Relaxed surfaces of Zn2Ti3O8 (P63mc)

Miller indices refer to the conventional cell with roughly a = 6.0 Å, c = 9.6 Å. A slab's termination, or an adsorbate's site, needn't be the most stable one. Unless it was free, the lattice is the bulk crystal's, which may come from another functional.

A (10-10) slab with H added as an adsorbate (1 H, 32 O, 12 Ti and 8 Zn atoms, net moment 1 μB), relaxed in r2SCAN with the first 37 atoms held:
53
Lattice="5.9162 0 0 0 9.337 0 0 0 24.9471" pbc="T T F"
O 2.958 5.862 5.978
O 0 5.361 6.105
O 1.384 2.565 6.958
O 4.532 2.565 6.958
Ti 1.406 6.137 6.96
Ti 4.511 6.137 6.96
O 0 7.347 7.577
Ti 0 1.832 7.704
Zn 2.958 3.279 7.698
O 2.958 7.345 7.951
Zn 2.958 9.21 8.267
O 1.63 5.115 8.499
O 4.286 5.115 8.499
O 1.292 0.472 8.797
O 4.624 0.472 8.797
O 0 2.661 9.516
Zn 0 4.667 9.516
Zn 0 8.29 9.516
O 2.958 2.554 9.561
Ti 2.958 6.293 9.559
Ti 1.517 1.625 10.391
Ti 4.399 1.625 10.391
O 1.519 7.223 10.393
O 4.397 7.223 10.393
O 0 0.483 11.043
O 2.958 0.62 11.224
O 2.958 5.288 11.224
O 0 5.151 11.404
O 1.519 2.554 12.055
O 4.397 2.554 12.055
Ti 1.517 6.293 12.056
Ti 4.399 6.293 12.056
Ti 2.958 1.625 12.888
Zn 0 3.621 12.931
O 2.958 7.223 12.886
O 0 7.33 12.931
Zn 0 9.336 12.931
O 4.635 5.114 13.731
O 1.29 5.195 13.749
O 1.648 0.396 13.966
O 4.294 0.422 13.96
Zn 2.94 4.5 14.17
O 2.965 2.661 14.558
Ti 5.781 6.455 14.645
Zn 2.937 8.078 14.641
O 0.012 2.661 14.887
Ti 4.54 1.438 15.5
Ti 1.451 1.488 15.475
O 4.487 7.244 15.453
O 1.36 7.303 15.612
H 0.99 7.952 16.231
O 0.051 0.629 16.322
O 2.988 1.109 16.476

A (10-10) slab (32 O, 12 Ti and 8 Zn atoms), relaxed in r2SCAN with the first 37 atoms held:
52
Lattice="5.9162 0 0 0 9.337 0 0 0 24.9471" pbc="T T F"
O 2.958 5.862 5.978
O 0 5.361 6.105
O 1.384 2.565 6.958
O 4.532 2.565 6.958
Ti 1.406 6.137 6.96
Ti 4.511 6.137 6.96
O 0 7.347 7.577
Ti 0 1.832 7.704
Zn 2.958 3.279 7.698
O 2.958 7.345 7.951
Zn 2.958 9.21 8.267
O 1.63 5.115 8.499
O 4.286 5.115 8.499
O 1.292 0.472 8.797
O 4.624 0.472 8.797
O 0 2.661 9.516
Zn 0 4.667 9.516
Zn 0 8.29 9.516
O 2.958 2.554 9.561
Ti 2.958 6.293 9.559
Ti 1.517 1.625 10.391
Ti 4.399 1.625 10.391
O 1.519 7.223 10.393
O 4.397 7.223 10.393
O 0 0.483 11.043
O 2.958 0.62 11.224
O 2.958 5.288 11.224
O 0 5.151 11.404
O 1.519 2.554 12.055
O 4.397 2.554 12.055
Ti 1.517 6.293 12.056
Ti 4.399 6.293 12.056
Ti 2.958 1.625 12.888
Zn 0 3.621 12.931
O 2.958 7.223 12.886
O 0 7.33 12.931
Zn 0 9.336 12.931
O 1.293 5.139 13.65
O 4.625 5.139 13.652
O 1.634 0.442 13.946
O 4.287 0.446 13.948
Zn 2.959 4.541 14.184
O 2.955 2.675 14.498
Ti 0.001 6.503 14.745
Zn 2.957 7.958 14.746
O 0.002 2.675 14.875
Ti 1.408 1.464 15.485
Ti 4.515 1.464 15.488
O 1.384 7.239 15.488
O 4.532 7.239 15.483
O 0.003 0.685 16.34
O 2.96 1.186 16.467

A (10-10) slab with H added as an adsorbate (1 H, 32 O, 12 Ti and 8 Zn atoms, net moment 1 μB), relaxed in HSE06+D4 with the first 37 atoms held:
53
Lattice="5.9162 0 0 0 9.337 0 0 0 24.9471" pbc="T T F"
O 2.958 5.862 5.978
O 0 5.361 6.105
O 1.384 2.565 6.958
O 4.532 2.565 6.958
Ti 1.406 6.137 6.96
Ti 4.511 6.137 6.96
O 0 7.347 7.577
Ti 0 1.832 7.704
Zn 2.958 3.279 7.698
O 2.958 7.345 7.951
Zn 2.958 9.21 8.267
O 1.63 5.115 8.499
O 4.286 5.115 8.499
O 1.292 0.472 8.797
O 4.624 0.472 8.797
O 0 2.661 9.516
Zn 0 4.667 9.516
Zn 0 8.29 9.516
O 2.958 2.554 9.561
Ti 2.958 6.293 9.559
Ti 1.517 1.625 10.391
Ti 4.399 1.625 10.391
O 1.519 7.223 10.393
O 4.397 7.223 10.393
O 0 0.483 11.043
O 2.958 0.62 11.224
O 2.958 5.288 11.224
O 0 5.151 11.404
O 1.519 2.554 12.055
O 4.397 2.554 12.055
Ti 1.517 6.293 12.056
Ti 4.399 6.293 12.056
Ti 2.958 1.625 12.888
Zn 0 3.621 12.931
O 2.958 7.223 12.886
O 0 7.33 12.931
Zn 0 9.336 12.931
O 4.639 5.189 13.666
O 1.31 5.25 13.719
O 1.7 0.401 13.833
O 4.297 0.423 13.893
Zn 2.957 4.52 14.168
O 3.039 2.701 14.479
Zn 2.927 8.227 14.619
Ti 5.799 6.491 14.657
O 5.913 2.693 14.83
Ti 1.525 1.573 15.435
O 4.461 7.208 15.381
Ti 4.614 1.42 15.463
O 1.295 7.412 15.566
H 0.9 8.128 16.1
O 0.043 0.592 16.235
O 3.069 1.039 16.379

A (10-10) slab (32 O, 12 Ti and 8 Zn atoms), relaxed in HSE06+D4 with the first 37 atoms held:
52
Lattice="5.9162 0 0 0 9.337 0 0 0 24.9471" pbc="T T F"
O 2.958 5.862 5.978
O 0 5.361 6.105
O 1.384 2.565 6.958
O 4.532 2.565 6.958
Ti 1.406 6.137 6.96
Ti 4.511 6.137 6.96
O 0 7.347 7.577
Ti 0 1.832 7.704
Zn 2.958 3.279 7.698
O 2.958 7.345 7.951
Zn 2.958 9.21 8.267
O 1.63 5.115 8.499
O 4.286 5.115 8.499
O 1.292 0.472 8.797
O 4.624 0.472 8.797
O 0 2.661 9.516
Zn 0 4.667 9.516
Zn 0 8.29 9.516
O 2.958 2.554 9.561
Ti 2.958 6.293 9.559
Ti 1.517 1.625 10.391
Ti 4.399 1.625 10.391
O 1.519 7.223 10.393
O 4.397 7.223 10.393
O 0 0.483 11.043
O 2.958 0.62 11.224
O 2.958 5.288 11.224
O 0 5.151 11.404
O 1.519 2.554 12.055
O 4.397 2.554 12.055
Ti 1.517 6.293 12.056
Ti 4.399 6.293 12.056
Ti 2.958 1.625 12.888
Zn 0 3.621 12.931
O 2.958 7.223 12.886
O 0 7.33 12.931
Zn 0 9.336 12.931
O 1.294 5.16 13.635
O 4.623 5.16 13.635
O 1.629 0.479 13.941
O 4.287 0.479 13.941
Zn 2.958 4.549 14.168
O 2.958 2.684 14.472
Ti 0 6.502 14.729
Zn 2.958 7.908 14.758
O 0 2.696 14.879
Ti 1.403 1.49 15.467
Ti 4.513 1.49 15.467
O 1.375 7.209 15.485
O 4.541 7.209 15.485
O 0 0.705 16.297
O 2.958 1.224 16.434

A (10-10) slab with H added as an adsorbate (1 H, 32 O, 12 Ti and 8 Zn atoms, net moment 1 μB), relaxed in HSE06+D4 with the first 37 atoms held:
53
Lattice="5.9162 0 0 0 9.337 0 0 0 24.9471" pbc="T T F"
O 2.958 5.862 5.978
O 0 5.361 6.105
O 1.384 2.565 6.958
O 4.532 2.565 6.958
Ti 1.406 6.137 6.96
Ti 4.511 6.137 6.96
O 0 7.347 7.577
Ti 0 1.832 7.704
Zn 2.958 3.279 7.698
O 2.958 7.345 7.951
Zn 2.958 9.21 8.267
O 1.63 5.115 8.499
O 4.286 5.115 8.499
O 1.292 0.472 8.797
O 4.624 0.472 8.797
O 0 2.661 9.516
Zn 0 4.667 9.516
Zn 0 8.29 9.516
O 2.958 2.554 9.561
Ti 2.958 6.293 9.559
Ti 1.517 1.625 10.391
Ti 4.399 1.625 10.391
O 1.519 7.223 10.393
O 4.397 7.223 10.393
O 0 0.483 11.043
O 2.958 0.62 11.224
O 2.958 5.288 11.224
O 0 5.151 11.404
O 1.519 2.554 12.055
O 4.397 2.554 12.055
Ti 1.517 6.293 12.056
Ti 4.399 6.293 12.056
Ti 2.958 1.625 12.888
Zn 0 3.621 12.931
O 2.958 7.223 12.886
O 0 7.33 12.931
Zn 0 9.336 12.931
O 1.277 5.196 13.724
O 4.635 5.048 13.783
O 4.306 0.476 13.946
O 1.655 0.424 13.967
Zn 2.917 4.499 14.137
O 2.936 2.637 14.508
Ti 5.717 6.427 14.594
Zn 2.88 7.962 14.663
O 0.017 2.639 14.938
O 4.481 7.258 15.445
Ti 4.545 1.425 15.489
Ti 1.443 1.465 15.477
O 1.312 7.233 15.614
H 0.931 7.866 16.234
O 0.047 0.602 16.292
O 2.986 1.145 16.457

A (10-10) slab with F added as an adsorbate (1 F, 32 O, 12 Ti and 8 Zn atoms, net moment 0.9 μB), relaxed in r2SCAN with the first 37 atoms held:
53
Lattice="5.9162 0 0 0 9.337 0 0 0 24.9471" pbc="T T F"
O 2.958 5.862 5.978
O 0 5.361 6.105
O 1.384 2.565 6.958
O 4.532 2.565 6.958
Ti 1.406 6.137 6.96
Ti 4.511 6.137 6.96
O 0 7.347 7.577
Ti 0 1.832 7.704
Zn 2.958 3.279 7.698
O 2.958 7.345 7.951
Zn 2.958 9.21 8.267
O 1.63 5.115 8.499
O 4.286 5.115 8.499
O 1.292 0.472 8.797
O 4.624 0.472 8.797
O 0 2.661 9.516
Zn 0 4.667 9.516
Zn 0 8.29 9.516
O 2.958 2.554 9.561
Ti 2.958 6.293 9.559
Ti 1.517 1.625 10.391
Ti 4.399 1.625 10.391
O 1.519 7.223 10.393
O 4.397 7.223 10.393
O 0 0.483 11.043
O 2.958 0.62 11.224
O 2.958 5.288 11.224
O 0 5.151 11.404
O 1.519 2.554 12.055
O 4.397 2.554 12.055
Ti 1.517 6.293 12.056
Ti 4.399 6.293 12.056
Ti 2.958 1.625 12.888
Zn 0 3.621 12.931
O 2.958 7.223 12.886
O 0 7.33 12.931
Zn 0 9.336 12.931
O 1.306 5.152 13.67
O 4.611 5.151 13.669
O 1.648 0.435 13.949
O 4.27 0.435 13.95
Zn 2.958 4.537 14.232
O 2.959 2.671 14.499
Zn 2.96 8.116 14.635
O 0.001 2.604 14.754
Ti 0 6.269 14.915
O 1.395 7.306 15.407
O 4.522 7.302 15.407
Ti 1.404 1.48 15.481
Ti 4.513 1.483 15.481
F 0.004 4.997 16.191
O 0 0.712 16.345
O 2.959 1.163 16.446

A (10-10) slab with F added as an adsorbate (1 F, 32 O, 12 Ti and 8 Zn atoms, net moment 1 μB), relaxed in r2SCAN with the first 37 atoms held:
53
Lattice="5.9162 0 0 0 9.337 0 0 0 24.9471" pbc="T T F"
O 2.958 5.862 5.978
O 0 5.361 6.105
O 1.384 2.565 6.958
O 4.532 2.565 6.958
Ti 1.406 6.137 6.96
Ti 4.511 6.137 6.96
O 0 7.347 7.577
Ti 0 1.832 7.704
Zn 2.958 3.279 7.698
O 2.958 7.345 7.951
Zn 2.958 9.21 8.267
O 1.63 5.115 8.499
O 4.286 5.115 8.499
O 1.292 0.472 8.797
O 4.624 0.472 8.797
O 0 2.661 9.516
Zn 0 4.667 9.516
Zn 0 8.29 9.516
O 2.958 2.554 9.561
Ti 2.958 6.293 9.559
Ti 1.517 1.625 10.391
Ti 4.399 1.625 10.391
O 1.519 7.223 10.393
O 4.397 7.223 10.393
O 0 0.483 11.043
O 2.958 0.62 11.224
O 2.958 5.288 11.224
O 0 5.151 11.404
O 1.519 2.554 12.055
O 4.397 2.554 12.055
Ti 1.517 6.293 12.056
Ti 4.399 6.293 12.056
Ti 2.958 1.625 12.888
Zn 0 3.621 12.931
O 2.958 7.223 12.886
O 0 7.33 12.931
Zn 0 9.336 12.931
O 1.391 5.199 13.728
O 4.627 5.196 13.727
O 1.608 0.326 13.976
O 4.267 0.543 13.98
O 2.762 2.678 14.412
O 0.032 2.669 14.64
Zn 3.018 4.581 14.609
Ti 5.835 6.442 14.68
Zn 3.063 8.239 14.652
Ti 1.321 1.488 15.423
O 1.626 6.875 15.365
O 4.64 7.384 15.45
Ti 4.405 1.835 15.609
F 4.077 3.67 16.242
O 5.788 0.987 16.431
O 2.863 1.094 16.364

A (10-10) slab with F added as an adsorbate (1 F, 32 O, 12 Ti and 8 Zn atoms, net moment 1 μB), relaxed in r2SCAN with the first 37 atoms held:
53
Lattice="5.9162 0 0 0 9.337 0 0 0 24.9471" pbc="T T F"
O 2.958 5.862 5.978
O 0 5.361 6.105
O 1.384 2.565 6.958
O 4.532 2.565 6.958
Ti 1.406 6.137 6.96
Ti 4.511 6.137 6.96
O 0 7.347 7.577
Ti 0 1.832 7.704
Zn 2.958 3.279 7.698
O 2.958 7.345 7.951
Zn 2.958 9.21 8.267
O 1.63 5.115 8.499
O 4.286 5.115 8.499
O 1.292 0.472 8.797
O 4.624 0.472 8.797
O 0 2.661 9.516
Zn 0 4.667 9.516
Zn 0 8.29 9.516
O 2.958 2.554 9.561
Ti 2.958 6.293 9.559
Ti 1.517 1.625 10.391
Ti 4.399 1.625 10.391
O 1.519 7.223 10.393
O 4.397 7.223 10.393
O 0 0.483 11.043
O 2.958 0.62 11.224
O 2.958 5.288 11.224
O 0 5.151 11.404
O 1.519 2.554 12.055
O 4.397 2.554 12.055
Ti 1.517 6.293 12.056
Ti 4.399 6.293 12.056
Ti 2.958 1.625 12.888
Zn 0 3.621 12.931
O 2.958 7.223 12.886
O 0 7.33 12.931
Zn 0 9.336 12.931
O 1.304 5.032 13.46
O 4.615 5.187 13.804
O 1.559 0.582 13.949
O 4.35 0.593 13.959
O 2.936 2.792 14.485
Zn 2.855 4.823 14.577
Ti 0.091 6.341 14.679
O 0.005 2.697 14.882
Zn 3.086 7.752 14.957
Ti 1.436 1.553 15.526
Ti 4.532 1.586 15.519
O 1.781 6.401 15.477
O 4.864 7.304 15.526
F 2.881 0.072 16.048
O 0.012 0.834 16.432
O 2.987 2.413 16.52

A (10-10) slab with F added as an adsorbate (1 F, 32 O, 12 Ti and 8 Zn atoms, net moment 1 μB), relaxed in HSE06+D4 with the first 37 atoms held:
53
Lattice="5.9162 0 0 0 9.337 0 0 0 24.9471" pbc="T T F"
O 2.958 5.862 5.978
O 0 5.361 6.105
O 1.384 2.565 6.958
O 4.532 2.565 6.958
Ti 1.406 6.137 6.96
Ti 4.511 6.137 6.96
O 0 7.347 7.577
Ti 0 1.832 7.704
Zn 2.958 3.279 7.698
O 2.958 7.345 7.951
Zn 2.958 9.21 8.267
O 1.63 5.115 8.499
O 4.286 5.115 8.499
O 1.292 0.472 8.797
O 4.624 0.472 8.797
O 0 2.661 9.516
Zn 0 4.667 9.516
Zn 0 8.29 9.516
O 2.958 2.554 9.561
Ti 2.958 6.293 9.559
Ti 1.517 1.625 10.391
Ti 4.399 1.625 10.391
O 1.519 7.223 10.393
O 4.397 7.223 10.393
O 0 0.483 11.043
O 2.958 0.62 11.224
O 2.958 5.288 11.224
O 0 5.151 11.404
O 1.519 2.554 12.055
O 4.397 2.554 12.055
Ti 1.517 6.293 12.056
Ti 4.399 6.293 12.056
Ti 2.958 1.625 12.888
Zn 0 3.621 12.931
O 2.958 7.223 12.886
O 0 7.33 12.931
Zn 0 9.336 12.931
O 1.308 5.191 13.667
O 4.599 5.161 13.657
O 4.275 0.47 13.941
O 1.655 0.449 13.954
Zn 2.939 4.535 14.214
O 2.954 2.671 14.482
Zn 3.014 8.146 14.611
O 0.007 2.612 14.764
Ti 5.772 6.263 14.887
O 1.471 7.217 15.409
O 4.577 7.359 15.396
Ti 1.419 1.501 15.463
Ti 4.533 1.491 15.471
F 5.784 5.017 16.183
O 0.022 0.72 16.309
O 2.973 1.184 16.417

A (10-10) slab (48 O, 18 Ti and 12 Zn atoms), relaxed in r2SCAN+rVV10 with the first 30 atoms held:
78
Lattice="5.9068 0 0 0 9.2767 0 0 0 29.867" pbc="T T F"
O 1.321 5.114 12.286
O 4.585 5.114 12.286
O 1.632 0.476 12.465
O 4.275 0.476 12.465
O 2.953 2.646 13.228
Zn 2.953 4.642 13.228
Zn 2.953 8.232 13.228
O 0 2.545 13.275
Ti 0 6.252 13.272
Ti 1.439 1.614 14.103
Ti 4.468 1.614 14.103
O 1.436 7.183 14.104
O 4.47 7.183 14.104
O 2.953 0.476 14.754
O 0 0.604 14.933
O 0 5.243 14.933
O 2.953 5.114 15.113
O 1.436 2.545 15.763
O 4.47 2.545 15.763
Ti 1.439 6.252 15.764
Ti 4.468 6.252 15.764
Zn 2.953 0.003 16.639
Ti 0 1.614 16.595
Zn 2.953 3.594 16.639
O 0 7.183 16.592
O 2.953 7.285 16.639
O 1.632 5.114 17.402
O 4.275 5.114 17.402
O 1.321 0.476 17.581
O 4.585 0.476 17.581
O 1.62 0.072 7.672
O 4.287 0.072 7.672
O 0 2.493 7.931
O 2.953 2.485 8.185
Zn 0 8.251 8.405
Zn 0 4.144 8.578
Ti 2.953 8.347 8.621
Ti 1.486 1.57 8.804
Ti 4.421 1.57 8.804
O 1.531 7.121 8.958
O 4.376 7.121 8.958
O 0 0.521 9.708
O 2.953 0.447 9.865
O 0 5.119 10.021
O 2.953 5.118 10.08
O 1.536 2.519 10.574
O 4.371 2.519 10.574
Ti 1.588 6.176 10.649
Ti 4.319 6.176 10.649
O 2.953 7.266 11.394
Ti 2.953 1.686 11.467
O 0 7.254 11.544
Zn 0 3.524 11.562
Zn 0 9.238 11.567
O 0 2.616 18.323
Zn 0 4.599 18.3
Zn 0 8.163 18.305
Ti 2.953 6.324 18.4
O 2.953 2.628 18.473
Ti 1.588 1.538 19.218
Ti 4.319 1.538 19.218
O 1.536 7.157 19.293
O 4.371 7.157 19.293
O 0 0.481 19.845
O 2.953 0.479 19.787
O 2.953 5.085 20.002
O 0 5.159 20.159
O 1.531 2.483 20.909
O 4.376 2.483 20.909
Ti 1.486 6.208 21.062
Ti 4.421 6.208 21.062
Ti 2.953 3.708 21.246
Zn 0 8.783 21.289
Zn 0 3.613 21.462
O 2.953 7.123 21.682
O 0 7.131 21.936
O 1.62 4.71 22.195
O 4.287 4.71 22.195

A (10-10) slab (64 O, 24 Ti and 16 Zn atoms), relaxed in r2SCAN+rVV10 with the first 38 atoms held:
104
Lattice="5.9068 0 0 0 9.2767 0 0 0 34.9824" pbc="T T F"
Ti 1.439 1.614 14.103
Ti 4.468 1.614 14.103
O 1.436 7.183 14.104
O 4.47 7.183 14.104
O 2.953 0.476 14.754
O 0 0.604 14.933
O 0 5.243 14.933
O 2.953 5.114 15.113
O 1.436 2.545 15.763
O 4.47 2.545 15.763
Ti 1.439 6.252 15.764
Ti 4.468 6.252 15.764
Zn 2.953 0.003 16.639
Ti 0 1.614 16.595
Zn 2.953 3.594 16.639
O 0 7.183 16.592
O 2.953 7.285 16.639
O 1.632 5.114 17.402
O 4.275 5.114 17.402
O 1.321 0.476 17.581
O 4.585 0.476 17.581
O 0 2.646 18.344
Zn 0 4.642 18.344
Zn 0 8.232 18.344
O 2.953 2.545 18.39
Ti 2.953 6.252 18.387
Ti 1.515 1.614 19.218
Ti 4.392 1.614 19.218
O 1.517 7.183 19.22
O 4.39 7.183 19.22
O 0 0.476 19.87
O 2.953 0.604 20.049
O 2.953 5.243 20.049
O 0 5.114 20.228
O 1.517 2.545 20.878
O 4.39 2.545 20.878
Ti 1.515 6.252 20.88
Ti 4.392 6.252 20.88
O 1.62 0.027 7.68
O 4.287 0.027 7.68
O 0 2.46 7.921
O 2.953 2.447 8.167
Zn 0 8.208 8.425
Zn 0 4.09 8.62
Ti 2.953 8.313 8.645
Ti 1.487 1.535 8.792
Ti 4.42 1.535 8.792
O 1.534 7.087 8.983
O 4.373 7.087 8.983
O 0 0.497 9.709
O 2.953 0.43 9.87
O 0 5.1 10.038
O 2.953 5.081 10.106
O 1.528 2.516 10.551
O 4.378 2.516 10.551
Ti 1.591 6.14 10.671
Ti 4.316 6.14 10.671
O 2.953 7.24 11.41
Ti 2.953 1.716 11.456
O 0 7.255 11.543
Zn 0 3.517 11.584
Zn 0 9.252 11.574
O 1.309 5.084 12.319
O 4.598 5.084 12.319
O 1.637 0.505 12.468
O 4.27 0.505 12.468
O 2.953 2.656 13.193
Zn 2.953 4.648 13.25
Ti 0 6.295 13.25
Zn 2.953 8.26 13.216
O 0 2.555 13.292
Zn 0 0.01 21.732
Ti 2.953 1.657 21.733
O 2.953 7.193 21.691
Zn 0 3.622 21.767
O 0 7.294 21.789
O 1.316 5.143 22.514
O 4.591 5.143 22.514
O 1.644 0.446 22.663
O 4.263 0.446 22.663
O 2.953 2.617 23.44
Zn 2.953 4.614 23.408
Zn 2.953 8.156 23.399
Ti 0 6.354 23.527
O 0 2.602 23.572
Ti 1.363 1.501 24.312
Ti 4.544 1.501 24.312
O 1.425 7.154 24.432
O 4.482 7.154 24.432
O 0 0.443 24.876
O 2.953 0.461 24.944
O 0 5.069 25.112
O 2.953 5.135 25.273
O 1.42 2.449 25.999
O 4.487 2.449 25.999
Ti 1.467 6.173 26.191
Ti 4.44 6.173 26.191
Ti 0 3.675 26.337
Zn 2.953 8.728 26.363
Zn 2.953 3.57 26.558
O 0 7.085 26.815
O 2.953 7.098 27.061
O 1.334 4.665 27.303
O 4.573 4.665 27.303

A (11-22) slab (80 O, 30 Ti and 20 Zn atoms), relaxed in r2SCAN+rVV10 with the first 48 atoms held:
130
Lattice="10.2309 0 0 0 10.9976 0 0 0 27.0874" pbc="T T F"
Zn 8.526 1.445 11.447
Zn 6.821 6.944 11.447
Ti 9.4 4.501 11.597
Ti 5.946 10 11.597
Ti 4.285 4.46 11.661
Ti 0.831 9.959 11.661
Zn 1.705 2.329 12.01
Zn 3.41 7.828 12.01
O 0.829 5.288 12.095
O 4.286 10.786 12.095
O 5.945 5.244 12.163
O 9.402 10.743 12.163
O 10.052 2.728 12.264
O 5.115 2.836 12.332
O 5.295 8.227 12.264
O 0 8.335 12.332
Ti 6.777 3.687 12.875
Ti 8.569 9.186 12.875
O 7.763 2.018 13.378
O 3.457 4.473 13.375
O 8.526 4.558 13.429
O 7.583 7.517 13.378
O 1.659 9.972 13.375
O 6.821 10.057 13.429
O 2.647 1.851 13.64
O 2.468 7.35 13.64
Zn 1.705 5.358 13.938
Zn 3.41 10.856 13.938
Ti 4.285 2.915 14.088
Ti 0.831 8.413 14.088
Ti 9.4 2.874 14.152
Ti 5.946 8.373 14.152
Zn 6.821 0.743 14.501
Zn 8.526 6.241 14.501
O 5.945 3.701 14.586
O 9.402 9.2 14.586
O 0.829 3.658 14.654
O 4.286 9.157 14.654
O 4.936 1.142 14.755
O 0 1.25 14.824
O 0.179 6.64 14.755
O 5.115 6.748 14.824
Ti 1.661 2.101 15.366
Ti 3.454 7.6 15.366
O 2.647 0.432 15.87
O 8.572 2.886 15.866
O 2.468 5.931 15.87
O 6.774 8.385 15.866
O 10.078 0.568 7.348
O 5.268 6.067 7.348
Ti 8.579 1.064 8.164
Ti 6.767 6.563 8.164
O 6.944 2.092 8.432
O 8.402 7.591 8.432
O 1.828 2.165 8.513
O 7.816 5.097 8.484
O 3.287 7.663 8.513
O 7.53 10.595 8.484
O 2.644 4.976 8.71
O 2.472 10.475 8.71
Ti 1.02 0.708 8.857
Ti 4.095 6.207 8.857
Zn 3.393 3.05 9.129
Zn 1.722 8.548 9.129
Ti 6.036 0.665 9.318
Ti 9.31 6.164 9.318
O 4.344 1.318 9.548
Zn 6.765 3.752 9.473
O 0.772 6.817 9.548
Zn 8.581 9.251 9.473
O 9.461 1.34 9.677
O 5.885 6.839 9.677
O 4.927 4.176 9.819
O 0.188 9.674 9.819
O 10.138 4.452 9.857
O 5.208 9.951 9.857
Ti 1.7 5.248 10.284
Ti 3.415 10.747 10.284
O 1.75 0.626 10.95
O 6.754 0.662 10.979
O 2.617 3.614 10.968
O 3.366 6.125 10.95
O 8.593 6.161 10.979
O 2.498 9.113 10.968
O 7.74 3.453 11.174
O 7.606 8.952 11.174
O 3.388 2.965 15.946
O 1.727 8.464 15.946
O 7.749 0.219 16.246
O 7.597 5.718 16.246
Zn 6.783 3.864 16.308
Zn 8.564 9.363 16.308
Ti 4.2 1.275 16.635
Ti 9.408 1.379 16.576
Ti 0.916 6.774 16.635
Ti 5.939 6.878 16.576
O 0.815 2.092 17.086
Zn 3.367 4.611 17.06
O 4.301 7.591 17.086
Zn 1.748 10.11 17.06
O 5.886 2.296 17.196
O 10.131 5.236 17.217
O 9.461 7.795 17.196
O 5.215 10.734 17.217
O 5.259 5.043 17.346
O 10.087 10.542 17.346
Ti 6.769 0.898 17.875
Ti 8.577 6.397 17.875
O 3.485 1.214 18.382
O 8.568 1.415 18.409
O 1.63 6.713 18.382
O 6.779 6.914 18.409
O 2.29 4.022 18.546
O 2.825 9.521 18.546
Zn 1.728 2.154 18.929
Ti 0.772 4.994 18.876
Zn 3.387 7.653 18.929
Ti 4.344 10.493 18.876
Ti 9.669 0.009 19.144
Ti 5.678 5.508 19.144
O 6.101 0.45 19.468
O 9.246 5.949 19.468
O 0.851 0.711 19.857
O 0.075 3.604 19.862
O 6.751 4.312 19.949
O 4.265 6.21 19.857
O 5.041 9.103 19.862
O 8.596 9.811 19.949
Zn 8.533 4.033 20.018
Zn 6.814 9.532 20.018

A (10-11) slab (48 O, 18 Ti and 12 Zn atoms), relaxed in r2SCAN+rVV10 with the first 36 atoms held:
78
Lattice="5.9068 0 0 2.9534 10.5936 0 0 0 28.8935" pbc="T T F"
O 2.953 8.683 11.83
O 5.907 8.794 11.838
O 5.907 6.157 12.126
Ti 4.392 7.468 12.105
Ti 7.421 7.468 12.105
O 1.321 0.817 12.205
O 4.585 0.817 12.205
O 2.953 6.182 12.345
O 2.953 3.019 12.495
O 5.907 3.086 12.584
Zn 5.907 10.541 12.801
Zn 5.907 4.833 13.548
Ti 5.907 1.337 13.617
O 4.39 7.481 14.008
O 7.424 7.481 14.008
Ti 2.953 6.264 14.287
Zn 2.953 3.092 14.535
O 1.632 4.792 14.601
O 4.275 4.792 14.601
O 2.953 10.244 14.585
O 5.907 10.045 14.68
O 1.436 1.75 14.795
O 4.47 1.75 14.795
Zn 5.907 7.977 15.282
Ti 1.439 0.133 15.8
Ti 4.468 0.133 15.8
O 5.907 6.212 16.309
O 2.953 6.324 16.317
O 2.953 3.687 16.605
Ti 1.439 4.997 16.584
Ti 4.468 4.997 16.584
O 4.585 8.94 16.684
O 7.228 8.94 16.684
O 5.907 3.712 16.824
O 5.907 0.549 16.974
O 2.953 0.615 17.064
O 2.953 0.275 7.079
O 5.907 0.609 7.509
O 2.953 8.688 7.526
O 1.587 3.382 7.739
O 4.32 3.382 7.739
Ti 4.403 10.028 7.734
Ti 7.411 10.028 7.734
O 5.907 8.543 7.929
Zn 5.907 2.532 8.21
Ti 2.953 3.524 8.794
Zn 2.953 7.632 9.129
O 4.471 9.941 9.552
O 7.343 9.941 9.552
Ti 5.907 8.617 9.722
O 2.953 2.065 10.086
O 4.56 7.209 10.099
O 7.253 7.209 10.099
O 5.907 1.954 10.185
Zn 5.907 5.413 10.23
O 1.535 4.253 10.334
O 4.372 4.253 10.334
Zn 2.953 10.567 10.855
Ti 1.523 2.691 11.25
Ti 4.384 2.691 11.25
Zn 2.953 8.092 17.281
Ti 5.907 9.399 18.036
Zn 2.953 2.333 18.092
O 4.528 5.035 18.512
O 7.286 5.035 18.512
Ti 5.907 3.566 18.693
Zn 5.907 0.777 18.928
O 1.305 2.364 19.076
O 4.602 2.364 19.076
Zn 2.953 5.775 19.123
O 5.907 7.923 19.117
O 2.953 7.647 19.298
O 4.476 10.073 19.312
O 7.338 10.073 19.312
Ti 4.427 8.652 20.409
Ti 7.387 8.652 20.409
O 5.907 8.675 21.498
O 2.953 8.894 21.47
